Relaxed structures: R-3m Bi2Te2Se(0001) on P63/mmc Na3As(0001)

4 cells of Bi2Te2Se(0001) on 3 of Na3As(0001), with [11-20] along [1-100]; the film is strained by +0.8% and +0.8% in the plane and +0.3% along its normal. The learned potential PET-MAD placed the film on the substrate, for up to three pairs of terminations. DFT then relaxed up to 6 Å on each side of the interface, with the rest of the substrate held and the rest of the film rigid, and the same atoms of each slab alone.

The interface (15 As, 24 Bi, 45 Na, 12 Se and 24 Te atoms), relaxed in r2SCAN+rVV10:
120
Lattice="0 8.6788 0 -7.5161 -4.3394 0 0 0 64.8" pbc="T T F"
Na -7.514 -1.445 6.875
Na -2.503 -1.445 6.875
Na -5.009 2.894 6.875
As -2.505 1.444 8.304
As -5.01 5.784 8.304
As 0 5.784 8.304
Na -5.009 -0.002 8.385
Na -7.515 4.338 8.385
Na -2.504 4.338 8.385
Na -5.016 2.888 9.872
Na -0.006 2.888 9.872
Na -2.511 7.228 9.872
Na -5.023 -2.895 11.289
Na -2.518 1.445 11.289
Na -0.012 5.784 11.289
As -2.505 -1.446 12.809
Na -5.011 0 12.809
Na 0 0 12.809
As -5.011 2.893 12.809
As 0 2.893 12.809
Na -2.505 4.339 12.809
Na -5.011 -2.893 14.318
Na -2.505 1.447 14.318
Na 0 5.786 14.318
Na -2.505 -1.446 15.763
Na -5.011 2.893 15.763
Na 0 2.893 15.763
As -5.011 -2.893 17.273
Na -5.011 0 17.273
Na 0 0 17.273
As -2.505 1.447 17.273
Na -2.505 4.339 17.273
As 0 5.786 17.273
Na -2.505 -1.446 18.783
Na -5.011 2.893 18.783
Na 0 2.893 18.783
Na -5.011 -2.893 20.227
Na -2.505 1.447 20.227
Na 0 5.786 20.227
As -2.505 -1.446 21.737
Na -5.011 0 21.737
Na 0 0 21.737
As -5.011 2.893 21.737
As 0 2.893 21.737
Na -2.505 4.339 21.737
Na -5.061 -2.905 23.225
Na -2.467 1.413 23.228
Na -7.513 1.502 23.229
Na -4.8 2.807 24.79
Na -0.021 3.137 24.795
Na -2.705 7.1 24.801
Na -0.005 0.006 25.383
As -5.088 -2.929 26.159
As -2.437 1.421 26.166
As -0.014 5.875 26.166
Na -5.013 0.006 26.73
Na -2.511 4.35 26.775
Na -7.513 -2.152 27.772
Na -1.884 -1.055 27.778
Na -5.649 3.255 27.77
Te -3.793 -2.177 30.084
Te -7.491 0.078 30.078
Te -3.694 2.155 30.077
Te -7.503 -4.319 30.191
Bi -2.482 4.359 31.846
Bi -6.297 -2.072 31.906
Bi -2.527 -0.062 31.909
Bi -6.151 2.208 31.905
Se -4.994 0.021 33.67
Se -1.231 2.196 33.662
Se -4.987 4.353 33.663
Se -1.242 6.529 33.66
Bi -7.496 -4.313 35.525
Bi -3.738 -2.144 35.525
Bi -7.496 0.026 35.525
Bi -3.738 2.196 35.525
Te -6.243 -2.147 37.274
Te -2.485 0.023 37.274
Te -6.243 2.193 37.274
Te -2.485 4.363 37.274
Te -4.986 0.027 40.444
Te -1.228 2.197 40.444
Te -4.986 4.367 40.444
Te -1.228 6.536 40.444
Bi -7.491 -4.311 42.191
Bi -3.733 -2.142 42.191
Bi -7.491 0.028 42.191
Bi -3.733 2.198 42.191
Se -6.239 -2.144 44.03
Se -2.481 0.026 44.03
Se -6.239 2.195 44.03
Se -2.481 4.365 44.03
Bi -4.99 0.026 45.871
Bi -1.232 2.196 45.871
Bi -4.99 4.365 45.871
Bi -1.232 6.535 45.871
Te -7.495 -4.316 47.619
Te -3.737 -2.147 47.619
Te -7.495 0.023 47.619
Te -3.737 2.193 47.619
Te -6.239 -2.142 50.79
Te -2.481 0.027 50.79
Te -6.239 2.197 50.79
Te -2.481 4.367 50.79
Bi -4.985 0.028 52.536
Bi -1.227 2.198 52.536
Bi -4.985 4.367 52.536
Bi -1.227 6.537 52.536
Se -7.487 -4.312 54.356
Se -3.729 -2.142 54.356
Se -7.487 0.027 54.356
Se -3.729 2.197 54.356
Bi -6.239 -2.142 56.197
Bi -2.48 0.028 56.197
Bi -6.239 2.197 56.197
Bi -2.48 4.367 56.197
Te -4.983 0.026 57.939
Te -1.225 2.195 57.939
Te -4.983 4.365 57.939
Te -1.225 6.535 57.939

The strained slab of R-3m Bi2Te2Se(0001) alone (24 Bi, 12 Se and 24 Te atoms), relaxed in r2SCAN+rVV10:
60
Lattice="0 8.6788 0 -7.5161 -4.3394 0 0 0 40.96" pbc="T T F"
Te -7.494 -4.317 6.577
Te -3.736 -2.146 6.577
Te -7.492 0.024 6.576
Te -3.734 2.191 6.577
Bi -6.241 -2.146 8.315
Bi -2.485 0.023 8.316
Bi -6.242 2.194 8.315
Bi -2.484 4.363 8.313
Se -4.99 0.021 10.151
Se -1.23 2.192 10.152
Se -4.988 4.361 10.151
Se -1.231 6.53 10.152
Bi -7.497 -4.319 11.971
Bi -3.739 -2.15 11.971
Bi -7.497 0.02 11.971
Bi -3.739 2.19 11.971
Te -6.245 -2.152 13.719
Te -2.486 0.017 13.719
Te -6.245 2.187 13.719
Te -2.486 4.357 13.719
Te -4.988 0.022 16.89
Te -1.23 2.191 16.89
Te -4.988 4.361 16.89
Te -1.23 6.531 16.89
Bi -7.492 -4.317 18.636
Bi -3.734 -2.147 18.636
Bi -7.492 0.022 18.636
Bi -3.734 2.192 18.636
Se -6.241 -2.15 20.476
Se -2.482 0.02 20.476
Se -6.241 2.19 20.476
Se -2.482 4.359 20.476
Bi -4.992 0.02 22.316
Bi -1.234 2.19 22.316
Bi -4.992 4.36 22.316
Bi -1.234 6.529 22.316
Te -7.497 -4.322 24.065
Te -3.739 -2.152 24.065
Te -7.497 0.017 24.065
Te -3.739 2.187 24.065
Te -6.24 -2.148 27.235
Te -2.482 0.022 27.235
Te -6.24 2.191 27.235
Te -2.482 4.361 27.235
Bi -4.987 0.022 28.982
Bi -1.229 2.192 28.982
Bi -4.987 4.362 28.982
Bi -1.229 6.531 28.982
Se -7.489 -4.318 30.802
Se -3.731 -2.148 30.802
Se -7.489 0.022 30.802
Se -3.731 2.191 30.802
Bi -6.24 -2.148 32.642
Bi -2.482 0.022 32.642
Bi -6.24 2.192 32.642
Bi -2.482 4.361 32.642
Te -4.985 0.02 34.384
Te -1.227 2.189 34.384
Te -4.985 4.359 34.384
Te -1.227 6.529 34.384
